Relaxed structures: amorphous SiO2/HfO2 with an oxide layer of 75% Mo and 25% Ga

Each slab has the added oxide between SiO2 below and HfO2 above. Learned potentials melted, quenched and relaxed it. DFT then relaxed only its middle, for up to 12 steps.

A slab (Ga2Hf24Mo6O117Si24), relaxed in r2SCAN:
173
Lattice="10.5 0 0 0 10.5 0 0 0 30" pbc="T T F"
O 2.17 0.05 5.111
O 4.675 0.869 5.136
O 9.89 1.242 5.07
O 7.197 1.579 5.313
O 4.207 8.718 5.472
O 5.341 3.475 5.591
Si 3.661 10.243 5.741
Si 0.76 0.581 5.763
O 4.379 6.017 5.85
Si 5.706 1.906 5.856
O 2.787 3.875 5.952
Si 8.631 1.666 6.063
Si 4.265 4.461 6.305
Si 4.683 7.5 6.463
O 0.191 9.733 6.47
O 0.354 4.46 6.621
O 1.183 1.843 6.689
O 8.65 3.185 6.652
O 6.298 7.531 6.724
Si 1.56 3.396 6.9
O 8.454 5.859 7.027
O 8.646 0.603 7.306
Si 9.352 4.511 7.256
O 3.704 10.429 7.366
O 5.608 1.663 7.473
Si 7.62 7.162 7.611
O 8.622 8.437 7.608
Si 9.533 9.768 7.613
O 3.813 7.754 7.819
O 4.452 4.374 7.929
Si 4.726 0.668 8.396
O 2.054 3.38 8.445
O 1.135 8.387 8.407
O 2.291 5.93 8.617
Si 2.449 7.562 8.713
Si 3.112 4.57 8.846
O 9.582 4.357 8.852
O 7.124 6.677 9.081
O 6.023 10.267 9.097
O 9.026 10.107 9.317
O 3.834 1.332 9.55
Si 7.489 10.026 9.928
O 2.831 7.88 10.295
O 3.459 4.405 10.416
Si 9.825 4.779 10.373
O 9.231 6.281 10.632
Si 7.709 6.979 10.562
O 7.541 8.583 10.701
O 0.855 4.64 10.966
Si 3.338 1.199 11.074
O 7.232 0.568 11.219
O 9.013 3.639 11.186
Si 2.262 3.981 11.409
O 2.613 10.306 11.372
O 2.276 2.355 11.498
Si 2.399 8.708 11.586
O 6.95 6.31 11.827
O 4.695 1.368 11.972
O 0.856 8.477 12.11
Si 6.283 1.387 12.2
O 6.874 2.871 12.417
Si 8.443 3.295 12.628
O 3.355 8.261 12.833
O 2.717 4.525 12.877
O 9.253 2.017 13.255
Ga 7.989 6.157 13.284
O 9.192 7.443 13.448
Si 10.395 8.448 13.418
O 8.61 4.507 13.649
O 9.771 9.949 13.601
O 6.356 0.864 13.819
Si 9.549 0.853 14.284
Ga 2.653 8.399 14.436
Si 2.738 4.53 14.453
O 0.885 8.136 14.724
O 6.786 6.084 14.878
O 2.304 3.062 15.028
O 1.792 5.699 14.984
O 2.832 10.284 15.029
O 0.483 1.156 15.103
O 4.249 4.754 15.081
O 6.637 3.158 15.33
O 8.39 0.863 15.465
Mo 2.206 1.321 15.642
Mo 6.07 1.254 15.569
Mo 5.974 4.778 15.689
O 3.788 7.626 15.712
O 4.417 1.769 15.8
O 5.492 9.933 15.804
O 9.566 6.287 16.179
Mo 0.724 6.373 16.432
Mo 4.647 8.723 16.84
O 9.338 9.231 16.755
Mo 8.74 0.198 17.309
O 6.813 1.128 17.335
O 2.107 1.208 17.353
O 6.098 4.949 17.402
O 1.164 7.812 17.419
O 1.085 5.035 17.522
O 6.051 7.991 17.595
O 10.052 1.223 17.775
O 3.498 9.275 17.995
O 8.088 10.167 18.995
O 2.453 3.103 19.317
O 7.736 3.054 19.331
Hf 1.149 1.495 19.399
O 5.244 2.966 19.372
O 10.46 3.136 19.422
O 2.505 6.431 19.384
O 7.721 6.453 19.372
O 5.238 6.472 19.513
O 10.462 6.504 19.459
Hf 1.254 8.073 19.499
O 0.443 9.978 19.462
O 5.549 10.011 19.501
Hf 6.57 1.359 19.631
Hf 6.537 4.747 19.677
Hf 1.296 4.777 19.688
Hf 6.519 8.097 19.678
O 2.821 1.009 20.564
Hf 3.868 2.983 20.822
O 2.832 8.45 20.783
Hf 9.105 3.041 20.894
Hf 3.847 6.486 20.907
Hf 9.111 6.511 20.905
Hf 4.101 10.01 20.928
Hf 9.375 10.019 20.864
O 8.05 1.18 21.031
O 8.076 8.401 20.958
O 2.761 4.727 21.187
O 7.976 4.757 21.175
O 0.093 1.314 21.265
O 5.278 4.697 21.326
O 0.077 8.244 21.333
O 5.3 1.308 21.352
O 0.019 4.782 21.365
O 5.326 8.218 21.376
O 4.162 3.009 23.008
O 9.413 3.003 23.004
O 4.154 6.519 23.012
O 9.406 6.513 23.005
O 4.152 10.016 23.009
O 9.403 10.014 23.002
O 1.44 3.011 23.196
O 6.689 3.011 23.196
O 1.433 6.513 23.203
O 6.681 6.514 23.206
O 1.431 10.014 23.203
O 6.68 10.012 23.204
Hf 0.318 1.263 23.488
Hf 5.568 1.263 23.491
Hf 0.324 4.758 23.487
Hf 5.572 4.76 23.492
Hf 0.317 8.264 23.489
Hf 5.566 8.264 23.497
Hf 2.905 3.011 24.59
Hf 8.157 3.008 24.587
Hf 2.903 6.513 24.594
Hf 8.156 6.511 24.589
Hf 2.901 10.014 24.593
Hf 8.153 10.011 24.589
O 1.754 1.266 25.018
O 4.196 1.263 24.965
O 7.006 1.264 25.017
O 9.447 1.258 24.962
O 1.76 4.76 25.016
O 4.2 4.762 24.961
O 7.012 4.759 25.017
O 9.451 4.757 24.955
O 1.754 8.263 25.016
O 4.195 8.268 24.969
O 7.007 8.262 25.019
O 9.447 8.263 24.959

A slab (Ga2Hf24Mo6O117Si24), relaxed in r2SCAN:
173
Lattice="10.5 0 0 0 10.5 0 0 0 30" pbc="T T F"
O 2.688 8.373 5.132
O 8.114 7.74 5.229
O 5.634 8.903 5.172
O 8.917 5.226 5.464
O 0.233 7.231 5.454
O 9.83 2.774 5.677
O 2.514 5.866 5.802
Si 4.132 8.754 5.834
O 7.098 3.295 5.881
Si 9.237 6.753 5.892
O 1.936 1.716 5.952
Si 1.753 7.309 5.979
Si 7.04 8.724 5.976
O 4.581 2.198 6.142
O 4.945 4.82 6.123
Si 8.638 3.799 6.178
O 7.721 10.191 6.195
O 3.812 10.216 6.442
O 10.269 0.332 6.548
Si 0.407 1.832 6.504
Si 5.612 3.394 6.546
Si 3.354 1.25 6.653
Si 3.883 5.871 6.697
O 4.424 7.41 6.722
Si 8.854 0.055 7.308
O 9.16 6.843 7.515
O 6.888 8.104 7.498
O 1.863 7.658 7.599
O 8.757 3.938 7.804
O 0.353 2.418 8.042
O 3.043 1.366 8.222
O 8.46 1.379 8.158
O 5.71 3.415 8.15
O 3.432 5.638 8.252
Si 8.254 7.881 8.37
O 9.001 9.326 8.352
Si 9.342 2.672 8.636
Si 2.546 6.866 8.877
Si 5.479 3.66 9.699
O 1.125 6.554 9.687
Si 3.108 1.761 9.8
O 7.947 7.376 9.834
O 4.013 3.093 9.988
O 9.275 3.03 10.193
O 3.462 7.254 10.168
O 5.659 5.167 10.295
O 1.68 2.145 10.379
O 6.533 2.742 10.528
O 0.34 8.886 10.8
O 3.781 0.724 10.943
Si 0.646 7.297 11.05
O 9.571 0.741 11.277
Si 8.324 7.366 11.403
O 2.664 4.853 11.526
Si 9.466 2.322 11.642
Si 3.135 6.384 11.569
O 9.765 6.63 11.59
Ga 1.791 3.314 11.76
Si 9.887 9.763 11.786
Si 5.861 5.613 11.864
O 8.506 8.899 11.935
Si 6.584 2.777 12.142
O 7.145 6.55 12.104
O 1.832 7.178 12.16
O 4.549 6.423 12.375
Si 4.076 1.104 12.503
O 0.147 3.02 12.452
O 8.111 2.473 12.6
O 5.579 1.663 12.724
O 6.097 4.228 12.69
O 2.964 2.255 13.002
O 0.186 9.908 13.19
O 3.969 10.438 13.628
O 2.765 8.128 14.375
O 7.395 8.072 14.358
Si 0.249 0.019 14.668
O 9.868 1.372 14.792
Ga 2.43 2.312 14.808
O 1.287 3.753 14.769
O 7.481 0.263 14.93
O 1.845 0.483 14.958
Mo 3.326 9.456 15.177
O 8.733 3.812 15.334
Mo 8.314 2.191 15.543
Mo 6.996 9.186 15.524
O 5.167 9.156 15.729
O 10.345 9.382 15.696
O 3.849 3.019 15.787
Mo 1.335 5.22 15.847
O 2.865 5.928 15.774
O 0.092 6.552 15.857
O 6.462 2.476 15.951
O 5.736 5.086 16.061
Mo 5.226 3.67 16.79
O 2.735 9.12 16.817
O 8.028 8.695 16.988
O 1.892 1.762 17.243
O 8.674 1.817 17.195
Hf 10.204 8.092 17.176
O 1.285 4.555 17.477
O 4.286 4.547 18.264
O 4.352 2.201 18.382
O 6.62 3.545 18.417
O 0.53 9.47 18.413
O 1.17 7.024 18.509
O 9.082 7.027 18.643
O 6.341 10.491 18.73
Mo 2.649 1.724 18.764
O 6.56 6.971 18.854
O 3.694 7.097 18.85
Hf 2.505 5.402 18.996
O 3.33 10.467 19.022
O 8.785 10.485 19.013
O 9.139 3.585 19.095
Hf 2.403 8.662 19.083
Hf 7.833 1.784 19.164
Hf 7.726 5.266 19.186
Hf 7.534 8.815 19.151
O 2.173 3.384 19.507
O 1.039 1.377 19.97
Hf 5.007 3.47 20.171
Hf 5.034 0.06 20.306
Hf 5.107 6.983 20.32
Hf 10.343 6.969 20.32
Hf 10.313 10.286 20.273
Hf 0.148 3.301 20.361
O 0.923 5.248 20.386
O 6.306 1.877 20.484
O 6.239 5.101 20.505
O 6.189 8.783 20.619
O 3.715 5.251 20.737
O 1.078 8.635 20.672
O 8.942 8.634 20.734
O 9.14 1.721 20.792
O 3.778 1.766 20.802
O 8.868 5.504 20.796
O 3.741 8.736 20.758
O 4.902 3.493 22.42
O 10.153 3.485 22.423
O 4.908 6.985 22.42
O 10.157 6.988 22.42
O 4.907 10.483 22.423
O 10.156 10.485 22.422
O 2.377 3.486 22.618
O 7.627 3.486 22.617
O 2.383 6.988 22.612
O 7.632 6.988 22.619
O 2.381 10.487 22.618
O 7.631 10.485 22.614
Hf 3.493 1.737 22.907
Hf 8.745 1.737 22.906
Hf 3.496 5.237 22.904
Hf 8.744 5.237 22.906
Hf 3.5 8.738 22.906
Hf 8.749 8.737 22.907
Hf 0.907 3.485 24.006
Hf 6.157 3.487 24.004
Hf 0.914 6.986 24.002
Hf 6.161 6.986 24.006
Hf 0.911 10.484 24.006
Hf 6.164 10.485 24.004
O 2.057 1.735 24.433
O 4.867 1.742 24.375
O 7.307 1.735 24.429
O 10.116 1.737 24.379
O 2.058 5.237 24.427
O 4.864 5.239 24.381
O 7.306 5.235 24.431
O 10.117 5.239 24.377
O 2.064 8.735 24.429
O 4.872 8.736 24.38
O 7.314 8.738 24.432
O 10.123 8.738 24.38

A slab (Ga2Hf24Mo6O117Si24), relaxed in r2SCAN:
173
Lattice="10.5 0 0 0 10.5 0 0 0 30" pbc="T T F"
O 8.064 9.692 5
O 6.904 7.275 5.242
O 8.141 2.042 5.441
O 1.685 6.778 5.511
O 9.667 7.594 5.516
O 1.143 9.414 5.505
O 4.306 6.373 5.638
Si 8.178 8.204 5.705
O 1.596 1.596 5.819
O 2.412 4.269 5.879
Si 8.206 0.493 5.995
Si 0.683 7.931 6.039
O 10.346 3.455 6.194
Si 2.838 5.842 6.165
Si 5.647 7.048 6.294
Si 0.858 0.258 6.387
O 9.749 0.4 6.509
Si 1.409 3.101 6.452
Si 8.802 3.103 6.518
O 8.108 4.556 6.693
O 5.395 8.51 7.023
O 6.993 0.261 7.09
O 7.948 8.412 7.326
O 6.148 6.028 7.442
O 0.767 7.976 7.669
O 2.857 6.079 7.759
Si 6.639 9.309 7.758
O 8.52 2.298 7.915
O 1.36 10.481 7.91
O 1.627 2.932 8.039
Si 7.375 5.182 8.01
Si 0.899 9.18 8.76
O 6.852 3.969 8.944
O 8.041 6.08 9.228
Si 2.658 2.612 9.276
Si 7.737 2.665 9.258
O 3.613 3.946 9.277
Si 3.042 5.511 9.277
O 6.533 9.552 9.346
O 3.382 1.102 9.384
O 6.73 1.481 9.511
O 10.004 9.298 9.519
O 2.119 9.062 9.783
O 4.027 6.616 9.889
O 1.66 5.429 10.144
Si 3.114 10.238 10.298
O 8.826 2.761 10.444
Si 6.882 0.211 10.476
O 1.78 2.603 10.635
O 4.391 9.316 10.648
Si 7.591 6.554 10.753
O 6.244 7.446 10.784
Si 4.657 7.679 10.942
Si 9.368 9.041 10.98
O 8.278 10.214 11.129
O 8.803 7.554 11.173
O 2.356 0.316 11.659
Si 1.21 5.192 11.704
O 6.25 0.952 11.801
O 10.218 4.479 11.772
Si 9.443 3.048 11.902
O 7.368 5.434 11.918
Si 1.672 1.821 12.043
O 0.06 9.212 12.064
O 1.134 6.714 12.304
O 0.078 1.946 12.376
O 4.061 7.359 12.366
O 2.272 4.317 12.546
O 8.079 2.89 12.911
Si 0.85 8.152 12.972
Si 6.695 1.815 13.102
O 2.612 1.872 13.403
O 5.595 3.023 13.359
O 4.885 9.995 13.443
O 2.206 8.793 13.578
Hf 6.741 4.774 13.708
Ga 3.157 10.486 13.673
O 4.92 5.396 13.94
O 7.534 8.826 13.873
Hf 3.543 3.792 14.094
O 10.341 7.782 14.22
Hf 3.669 7.172 14.308
O 6.911 0.908 14.376
O 10.414 4.885 14.352
Mo 6.237 9.532 14.682
O 8.009 6.087 14.752
O 2.64 5.438 14.987
Mo 9.751 6.265 15.027
O 5.279 7.955 15.038
O 3.353 10.428 15.512
O 3.51 3.007 15.85
O 6.645 4.215 15.845
O 2.701 7.715 16.088
O 6.592 9.771 16.464
O 0.804 9.8 16.632
O 0.036 6.317 16.659
Hf 2.339 5.962 16.948
Mo 2.437 9.971 16.996
O 6.572 6.538 17.222
Mo 6.07 4.945 17.371
O 4.217 5.191 17.432
O 8.647 0.628 17.475
O 8.766 8.318 17.489
Hf 3.41 2.908 17.837
O 2.667 1.066 17.894
O 1.788 4.146 17.945
O 5.453 2.832 18.016
Mo 7.831 9.771 18
O 3.028 8.875 18.291
Ga 10.116 7.338 18.366
O 1.44 6.561 18.727
O 5.9 9.601 18.927
O 6.884 4.684 19.059
O 9.411 5.8 19.136
O 0.323 8.799 19.296
O 10.477 2.687 19.511
Hf 0.505 4.525 19.568
O 8.263 9.783 19.775
Hf 6.001 2.933 19.94
O 3.91 3.433 19.978
Hf 2.288 8.004 19.968
O 7.721 2.062 20.065
O 3.583 6.498 20.314
O 3.763 9.353 20.66
Mo 5.51 9.479 20.651
Hf 8.037 5.685 20.786
Hf 9.367 2.248 21.048
Hf 9.817 9.119 21.026
O 8.742 7.453 21.069
O 9.354 4.311 21.235
O 1.642 4.457 21.201
O 5.871 0.644 21.283
Hf 3.608 4.922 21.32
O 6.114 7.909 21.279
O 10.383 0.567 21.422
O 6.082 4.413 21.376
O 0.988 7.866 21.453
O 2.475 2.432 23.006
O 7.731 2.429 23.014
O 2.48 5.928 23.005
O 7.731 5.922 23.01
O 2.475 9.425 23.005
O 7.725 9.431 23.012
O 5.201 2.428 23.199
O 10.451 2.432 23.21
O 5.203 5.928 23.207
O 10.452 5.932 23.202
O 5.199 9.431 23.207
O 10.445 9.428 23.197
Hf 1.061 0.678 23.485
Hf 6.316 0.68 23.497
Hf 1.066 4.182 23.491
Hf 6.317 4.177 23.493
Hf 1.065 7.682 23.487
Hf 6.313 7.679 23.494
Hf 3.728 2.428 24.59
Hf 8.979 2.429 24.6
Hf 3.727 5.927 24.593
Hf 8.981 5.928 24.595
Hf 3.724 9.428 24.592
Hf 8.979 9.428 24.594
O 2.428 0.678 24.958
O 4.87 0.683 25.018
O 7.681 0.682 24.973
O 10.123 0.674 25.014
O 2.43 4.184 24.968
O 4.872 4.174 25.013
O 7.682 4.178 24.972
O 10.125 4.184 25.018
O 2.432 7.68 24.962
O 4.873 7.678 25.018
O 7.684 7.678 24.964
O 10.126 7.681 25.015

A slab (Ga2Hf24Mo6O117Si24), relaxed in r2SCAN:
173
Lattice="10.5 0 0 0 10.5 0 0 0 30" pbc="T T F"
O 3.106 8.949 5.01
O 0.48 10.253 5.039
O 5.95 8.423 5.161
O 4.925 0.256 5.491
O 8.492 9.428 5.598
O 8.967 1.576 5.739
Si 4.584 9.181 5.688
Si 1.683 9.349 5.733
O 7.892 6.78 5.836
Si 9.61 0.079 5.918
Si 7.364 8.308 6.005
O 0.907 7.991 6.127
O 6.48 2.259 6.254
O 8.209 4.13 6.43
O 10.202 5.732 6.549
Si 5.309 1.259 6.695
Si 8.014 2.541 6.662
Si 8.597 5.654 6.78
O 2.145 10.183 7.045
O 3.987 2.076 7.063
Si 0.682 6.831 7.205
O 4.511 8.769 7.282
O 10.131 0.107 7.475
O 2.105 6.207 7.577
O 7.072 8.589 7.589
Si 1.116 0.447 8.038
O 5.833 0.377 7.957
O 1.533 2.036 8.023
O 8.243 2.182 8.233
Si 5.747 9.278 8.227
Si 3.064 2.583 8.261
O 3.358 4.165 8.329
O 8.265 6.064 8.33
O 0.012 7.313 8.61
Si 2.675 5.5 8.896
Si 9.128 6.874 9.448
O 1.576 10.2 9.422
O 3.862 6.413 9.611
O 3.487 2.053 9.735
O 5.217 8.878 9.661
Si 8.614 2.153 9.791
O 1.424 4.92 9.815
O 9.539 3.456 10.104
O 8.124 7.888 10.246
O 9.458 0.878 10.41
O 7.159 1.867 10.452
Si 4.427 7.694 10.473
O 9.664 5.949 10.645
Si 0.062 4.611 10.675
Si 2.077 9.649 10.878
O 2.986 8.325 10.967
Si 2.762 1.806 11.134
O 1.152 1.892 11.121
O 5.698 7.499 11.541
O 3.026 0.27 11.591
Si 0.053 0.778 11.603
O 5.444 4.561 11.635
Si 7.229 8.218 11.59
O 7.195 9.847 11.648
Si 6.824 0.933 11.739
O 0.673 9.761 11.707
O 5.294 1.038 12.141
O 0.422 4.316 12.208
O 2.93 5.445 12.184
O 3.286 2.741 12.343
Mo 4.214 4.504 12.779
O 7.595 1.726 12.917
O 7.979 7.7 12.952
O 10.083 1.154 13.107
Si 10.474 4.549 13.743
Hf 4.335 1.481 13.768
Si 8.874 1.972 13.822
O 9.904 6.067 13.906
O 9.231 3.517 14.013
O 4.617 5.932 14.096
O 4.786 3.276 14.241
Si 8.643 6.996 14.278
O 2.547 0.753 14.579
O 5.817 0.494 14.822
O 1.173 4.213 14.751
O 7.456 5.913 14.787
O 2.413 8.254 15.092
O 8.443 1.344 15.264
Mo 5.794 6.397 15.347
O 5.729 8.073 15.471
O 8.883 7.912 15.557
O 0.08 10.006 15.773
Mo 1.563 0.386 16.032
Mo 6.921 0.794 16.201
O 2.558 5.824 16.499
Mo 2.308 7.575 16.641
O 0.963 1.858 16.748
O 3.413 2.827 16.739
Hf 1.673 3.876 16.692
O 5.39 5.689 16.928
O 6.634 2.378 17.011
O 9.954 4.132 17.013
Ga 9.49 8.901 16.977
O 7.763 9.969 16.98
O 0.674 7.784 17.228
O 2.504 9.934 17.224
O 5.279 0.374 17.368
O 3.92 7.83 17.732
Hf 4.792 2.399 18.008
Mo 9.078 4.638 18.47
Ga 4.438 6.108 18.523
O 1.674 4.341 18.586
O 7.326 4.372 18.602
Hf 4.231 9.688 18.608
O 9.63 9.43 18.744
O 9.3 6.368 18.896
O 4.471 4.213 18.991
O 3.774 1.107 19.232
O 2.988 6.409 19.725
O 5.857 6.4 19.747
O 5.856 9.398 19.884
O 6.16 2.399 20.04
O 9.701 4.025 19.974
O 2.751 9.3 19.99
Hf 2.499 4.377 20.355
Hf 6.114 4.4 20.456
O 1.984 2.552 20.682
Hf 9.629 9.363 20.658
Hf 2.521 0.749 20.946
O 0.404 7.782 20.936
Hf 6.175 0.683 20.956
Hf 9.634 6.137 20.978
O 8.299 7.817 21.072
Hf 2.506 7.637 21.152
Hf 6.212 7.71 21.167
O 7.751 5.169 21.44
O 1.012 5.302 21.439
O 0.762 10.387 21.445
O 7.943 10.435 21.428
O 4.39 4.673 21.478
O 4.374 0.247 21.604
O 4.372 7.944 21.721
O 2.625 1.202 23.098
O 6.127 1.202 23.102
O 9.627 1.203 23.102
O 6.127 6.45 23.105
O 2.628 6.454 23.108
O 9.63 6.454 23.104
O 2.63 3.927 23.297
O 6.129 3.923 23.299
O 9.63 3.927 23.302
O 2.63 9.175 23.3
O 6.13 9.173 23.296
O 9.628 9.175 23.298
Hf 0.879 5.042 23.589
Hf 4.38 5.04 23.587
Hf 7.88 5.039 23.587
Hf 0.878 10.29 23.583
Hf 4.38 10.288 23.582
Hf 7.88 10.29 23.585
Hf 2.629 2.452 24.684
Hf 6.128 2.451 24.688
Hf 9.629 2.451 24.688
Hf 2.628 7.704 24.692
Hf 6.129 7.702 24.689
Hf 9.628 7.703 24.689
O 0.878 1.157 25.055
O 4.378 1.156 25.053
O 7.88 1.156 25.059
O 0.882 3.597 25.112
O 4.379 3.598 25.112
O 7.878 3.597 25.114
O 0.878 6.408 25.063
O 4.38 6.407 25.061
O 7.879 6.407 25.058
O 4.38 8.849 25.113
O 7.877 8.848 25.113
O 0.878 8.85 25.112

A slab (Ga2Hf24Mo6O117Si24), relaxed in r2SCAN:
173
Lattice="10.5 0 0 0 10.5 0 0 0 30" pbc="T T F"
O 5.563 3.87 5.002
O 8.309 4.967 5.016
O 2.836 3.386 5.236
O 0.028 6.51 5.276
O 0.514 9.245 5.391
O 0.252 3.848 5.499
O 1.137 1.319 5.694
Si 7.028 4.199 5.704
Si 9.777 5.136 5.738
O 6.629 0.207 5.896
O 9.182 0.542 5.915
O 7.637 2.713 5.912
Si 4.324 3.213 5.878
O 4.456 1.588 6.007
Si 1.472 2.885 5.973
Si 0.607 7.782 6.106
O 4.326 9.26 6.055
Si 0.201 0.11 6.227
Si 5.103 0.162 6.448
Si 7.81 1.194 6.412
O 2.194 7.564 6.424
O 6.644 5.121 6.999
Si 3.623 8.075 6.995
O 4.559 6.758 7.208
O 4.365 4.037 7.301
O 9.522 5.233 7.325
O 10.154 7.907 7.429
O 1.792 2.909 7.564
Si 5.218 5.362 7.767
O 0.399 10.289 7.848
O 7.838 1.337 8.014
O 5.194 0.178 8.056
O 3.38 8.829 8.42
Si 10.381 8.952 8.661
Si 9.296 4.674 8.814
O 7.915 3.845 9.028
Si 1.37 3.07 9.057
O 10.333 3.491 9.112
Si 4.498 9.762 9.179
Si 7.754 2.252 9.348
O 5.144 5.404 9.389
O 2.19 4.305 9.674
O 0.712 7.966 9.707
O 9.32 9.63 9.697
O 9.495 5.908 9.835
O 1.61 1.729 9.906
O 5.574 8.881 10.035
O 3.837 0.278 10.219
O 8.868 1.655 10.333
O 6.423 2.159 10.269
Si 0.046 6.828 10.68
Si 9.293 0.229 10.928
Si 4.861 5.376 11.009
Si 2.011 4.55 11.269
O 1.13 5.89 11.436
Si 1.374 1.636 11.514
O 4.722 6.919 11.488
O 5.981 4.361 11.613
Si 5.446 8.359 11.583
O 0.154 0.618 11.72
O 3.53 4.751 11.711
Si 4.003 0.536 11.798
Si 6.118 2.75 11.762
O 9.728 7.545 11.866
O 1.319 3.228 11.965
O 8.379 10.123 12.088
O 4.831 1.862 12.187
O 2.528 0.859 12.319
O 6.766 8.022 12.406
O 4.691 9.641 12.372
O 7.165 2.499 12.986
Hf 8.539 8.421 13.046
O 6.693 0.224 14.324
O 6.178 5.168 14.337
Si 7.06 1.844 14.473
O 8.385 6.811 14.524
O 9.901 9.201 14.568
O 3.614 0.343 14.678
O 4.725 8.306 14.661
Mo 5.027 9.956 14.915
O 8.483 2.062 15.225
O 5.888 2.456 15.441
Mo 7.241 5.797 15.463
O 1.632 9.516 16.178
O 1.373 3.841 16.332
Mo 9.862 9.43 16.291
O 6.253 6.94 16.408
O 8.158 9.12 16.626
O 10.082 0.596 16.745
O 7.381 4.33 16.668
O 5.337 10.066 16.742
O 3.523 5.666 16.864
Ga 8.789 2.002 16.995
O 9.168 6.155 17.01
O 3.88 2.964 17.226
Hf 5.909 3.093 17.307
Mo 2.612 4.227 17.399
O 3.593 8.073 17.514
O 0.22 8.27 17.616
O 7.065 1.465 17.703
Ga 4.967 6.692 17.685
Mo 2.149 8.99 17.749
Hf 6.765 9.921 18.079
O 1.187 5.893 18.315
Mo 10.035 6.456 18.437
O 9.404 2.665 18.549
O 2.502 0.019 18.615
O 5.468 5.127 18.607
O 5.896 8.048 18.768
O 8.602 10.111 18.97
O 2.225 3.77 19.178
O 9.288 5.066 19.588
O 5.781 2.875 19.75
O 9.2 7.593 19.684
O 1.915 8.321 19.658
O 5.749 10.31 19.889
Hf 9.17 3.016 20.399
O 0.833 1.317 20.535
Hf 5.574 4.873 20.577
O 4.179 6.519 20.682
Hf 5.618 8.198 20.689
Hf 2.129 10.286 20.66
Hf 9.031 10.123 20.805
Hf 2.163 2.886 20.875
O 6.824 6.564 20.938
O 3.561 1.288 20.989
Hf 5.671 1.397 20.981
O 7.976 1.421 20.986
Hf 8.864 6.209 21.151
Hf 2.25 7.118 21.197
O 0.44 6.487 21.318
O 0.344 3.681 21.445
O 7.61 4.165 21.351
O 3.719 8.964 21.441
O 3.919 3.908 21.465
O 7.446 9.065 21.451
O 0.409 9.36 21.451
O 2.147 0.068 23.038
O 5.652 0.066 23.037
O 9.151 0.07 23.038
O 2.156 5.318 23.051
O 5.655 5.317 23.051
O 9.158 5.323 23.057
O 2.151 2.792 23.242
O 5.654 2.791 23.239
O 9.154 2.795 23.246
O 2.156 8.039 23.234
O 5.654 8.037 23.235
O 9.155 8.041 23.243
Hf 0.404 3.909 23.538
Hf 3.904 3.906 23.531
Hf 7.404 3.909 23.536
Hf 0.406 9.157 23.519
Hf 3.905 9.155 23.517
Hf 7.403 9.154 23.521
Hf 2.151 1.317 24.625
Hf 5.652 1.317 24.624
Hf 9.151 1.317 24.627
Hf 2.158 6.572 24.632
Hf 5.655 6.57 24.634
Hf 9.157 6.574 24.639
O 0.399 0.022 24.994
O 3.902 0.023 24.989
O 7.401 0.022 24.994
O 0.412 5.276 25.014
O 3.907 5.275 25.006
O 7.405 5.275 25.011
O 0.402 2.463 25.06
O 3.902 2.464 25.055
O 7.401 2.464 25.058
O 0.409 7.72 25.053
O 3.906 7.72 25.053
O 7.403 7.718 25.055
